Relaxed crystal structures

ZrPd2Zn (Pmmn), relaxed in r2SCAN:
{"group": "Pmmn", "origin": 2, "cell": {"a": 4.696, "b": 5.718, "c": 4.786}, "sites": [["Zr", "2a", 0.25, 0.25, 0.1674], ["Pd", "4e", 0.25, 0.5015, 0.6805], ["Zn", "2b", 0.25, 0.75, 0.2041]]}

PdZnIn (Cmcm), relaxed in r2SCAN:
{"group": "Cmcm", "cell": {"a": 4.133, "b": 9.524, "c": 5.259}, "sites": [["Pd", "4c", 0, 0.4147, 0.25], ["Zn", "4a", 0, 0, 0], ["In", "4c", 0, 0.7098, 0.25]]}

SrPd2Zn3 (P6/mmm), relaxed in MS2:
{"group": "P6/mmm", "cell": {"a": 5.504, "c": 4.105}, "sites": [["Sr", "1a", 0, 0, 0], ["Pd", "2c", "1/3", "2/3", 0], ["Zn", "3g", 0.5, 0, 0.5]]}

ErPd3Zn2 (P-3m1), relaxed in r2SCAN:
{"group": "P-3m1", "cell": {"a": 4.517, "c": 5.448}, "sites": [["Er", "1a", 0, 0, 0], ["Pd", "1b", 0, 0, 0.5], ["Pd", "2d", "1/3", "2/3", 0.2329], ["Zn", "2d", "1/3", "2/3", 0.6985]]}

Sr2Pd4Zn5 (Fmmm), relaxed in r2SCAN:
{"group": "Fmmm", "cell": {"a": 5.514, "b": 9.791, "c": 15.89}, "sites": [["Sr", "8i", 0, 0, 0.3549], ["Pd", "16m", 0, 0.163, 0.1252], ["Zn", "4a", 0, 0, 0], ["Zn", "8e", 0.25, 0.25, 0], ["Zn", "8f", 0.25, 0.25, 0.25]]}

PdZnIn (Pnma), relaxed in r2SCAN:
{"group": "Pnma", "cell": {"a": 5.786, "b": 4.187, "c": 8.417}, "sites": [["In", "4c", 0.0758, 0.25, 0.6505], ["Zn", "4c", 0.1344, 0.25, 0.0184], ["Pd", "4c", 0.7477, 0.25, 0.1692]]}
